Relaxed structures: I4/mcm Zr2Ni(110) on Fd-3m LaNi2(111)

1 cell of Zr2Ni(110) on 1 of LaNi2(111), with [1-11] along [10-1]; the film is strained by −1.7% and −2.3% in the plane and +2.8% along its normal. The learned potential PET-MAD placed the film on the substrate, for up to three pairs of terminations. DFT then relaxed up to 6 Å on each side of the interface, with the rest of the substrate held and the rest of the film rigid, and the same atoms of each slab alone.

The interface (6 La, 18 Ni and 12 Zr atoms), relaxed in r2SCAN+rVV10:
36
Lattice="5.1454 0 0 -2.5727 4.4561 0 0 0 38.4" pbc="T T F"
La 0.014 0.01 6.591
Ni -1.26 2.237 8.116
Ni 1.276 2.239 8.116
Ni 0.013 4.435 8.118
La -2.566 4.451 9.7
Ni 0.005 2.968 10.21
La 2.575 1.481 10.714
Ni 0 1.485 12.278
Ni -1.286 3.713 12.278
Ni 1.286 3.713 12.278
La 2.583 1.491 13.874
Ni -0.002 0.004 14.366
La 0.005 2.978 14.86
Ni 3.915 0.738 16.504
Ni 1.289 0.754 16.487
Ni 2.586 3.036 16.505
La -0.04 2.975 17.944
Ni 2.653 1.551 18.468
Zr 2.459 4.411 19.247
Ni 1.119 2.123 20.317
Ni -0.19 4.392 20.325
Zr 3.651 2.131 21.115
Zr 0.999 0.594 22.636
Zr 1.014 3.571 22.649
Zr 3.599 2.091 24.153
Ni 1.029 2.093 24.997
Ni -0.256 4.323 24.994
Zr 2.316 4.323 25.824
Zr 2.327 1.36 27.354
Zr -0.269 2.831 27.352
Zr 2.314 4.325 28.893
Ni 1.03 2.099 29.678
Ni -0.258 4.325 29.679
Zr 3.6 2.098 30.68
Zr 0.948 0.573 31.862
Zr 1.106 3.632 31.869

The strained slab of I4/mcm Zr2Ni(110) alone (6 Ni and 12 Zr atoms), relaxed in r2SCAN+rVV10:
18
Lattice="5.1454 0 0 -2.5727 4.4561 0 0 0 25.6" pbc="T T F"
Zr 2.357 4.36 6.73
Ni 1.07 2.132 7.322
Ni -0.217 4.359 7.342
Zr 3.641 2.13 8.26
Zr 1.055 0.635 9.681
Zr 1.083 3.623 9.679
Zr 3.642 2.129 11.237
Ni -0.217 4.357 12.048
Ni 1.069 2.127 12.051
Zr 2.355 4.356 12.878
Zr 2.367 1.394 14.408
Zr -0.23 2.864 14.406
Zr 2.354 4.359 15.947
Ni 1.07 2.132 16.732
Ni -0.218 4.359 16.733
Zr 3.64 2.132 17.734
Zr 0.987 0.607 18.916
Zr 1.146 3.665 18.923

The interface (6 La, 18 Ni and 12 Zr atoms), relaxed in r2SCAN+rVV10:
36
Lattice="5.1454 0 0 -2.5727 4.4561 0 0 0 40.32" pbc="T T F"
La 0.014 0.01 7.056
Ni -1.26 2.237 8.581
Ni 1.276 2.239 8.581
Ni 0.013 4.435 8.582
La -2.566 4.451 10.165
Ni 0.005 2.968 10.674
La 2.575 1.481 11.179
Ni 0 1.485 12.742
Ni -1.286 3.713 12.742
Ni 1.286 3.713 12.742
La 2.577 1.498 14.337
Ni -0.001 0.021 14.794
La 0.001 2.993 15.47
Ni 1.216 0.767 16.881
Ni 3.922 0.776 16.894
Ni 2.576 3.096 16.875
Ni 2.547 1.57 18.644
La 0.008 3.139 18.822
Zr 0.038 0.242 20.813
Zr 2.565 1.73 21.084
Zr 0.011 3.217 22.325
Ni 3.883 0.972 23.247
Ni 2.573 3.234 23.261
Zr 1.284 0.981 24.045
Zr -1.276 2.467 25.576
Zr 1.244 3.939 25.581
Zr 1.276 0.982 27.09
Ni 3.848 0.98 27.922
Ni 2.563 3.21 27.92
Zr -0.011 3.21 28.761
Zr 0.008 0.253 30.312
Zr 2.54 1.714 30.306
Zr -0.016 3.209 31.733
Ni 3.846 0.986 32.616
Ni 2.557 3.215 32.616
Zr 1.277 0.987 33.292

The strained slab of I4/mcm Zr2Ni(110) alone (6 Ni and 12 Zr atoms), relaxed in r2SCAN+rVV10:
18
Lattice="5.1454 0 0 -2.5727 4.4561 0 0 0 25.6" pbc="T T F"
Zr 0.064 0.356 6.677
Zr 2.467 1.688 6.677
Zr -0.021 3.25 7.918
Ni 3.838 1.021 8.884
Ni 2.552 3.25 8.874
Zr 1.266 1.022 9.683
Zr -1.283 2.517 11.196
Zr 1.244 3.98 11.196
Zr 1.267 1.021 12.719
Ni 2.554 3.25 13.548
Ni 3.839 1.02 13.55
Zr -0.02 3.25 14.389
Zr -0.001 0.293 15.94
Zr 2.531 1.754 15.934
Zr -0.025 3.249 17.361
Ni 3.837 1.025 18.245
Ni 2.548 3.254 18.245
Zr 1.268 1.027 18.92

The interface (6 La, 18 Ni and 12 Zr atoms), relaxed in r2SCAN+rVV10:
36
Lattice="5.1454 0 0 -2.5727 4.4561 0 0 0 38.4" pbc="T T F"
La 2.577 1.48 6.561
Ni 0.01 2.978 6.638
Ni 0.005 1.422 8.394
Ni -1.337 3.738 8.396
Ni 1.344 3.739 8.399
La 2.579 1.477 9.853
Ni -2.568 4.452 10.487
La 0.004 2.964 10.938
Ni 1.286 0.743 12.519
Ni 3.859 0.743 12.519
Ni 2.573 2.971 12.519
La -0.007 2.977 14.191
Ni 2.566 1.495 14.642
La 5.133 0.015 14.945
Ni 2.556 0.062 16.831
Ni 1.313 2.219 16.826
Ni 3.798 2.218 16.825
La 5.133 0.016 17.938
Zr -0.031 2.987 19.413
Zr 2.583 1.505 19.495
Zr 5.121 0.025 21.025
Ni 2.554 0.031 21.813
Ni 1.273 2.26 21.799
Zr -1.295 2.265 22.622
Zr 1.254 0.777 24.144
Zr 1.306 3.764 24.146
Zr -1.294 2.271 25.661
Ni 2.566 0.044 26.49
Ni 1.278 2.27 26.493
Zr -0.009 0.044 27.331
Zr 2.584 1.543 28.882
Zr -0.031 3.004 28.876
Zr -0.013 0.043 30.303
Ni 2.56 0.048 31.187
Ni 1.276 2.275 31.187
Zr -1.293 2.276 31.862
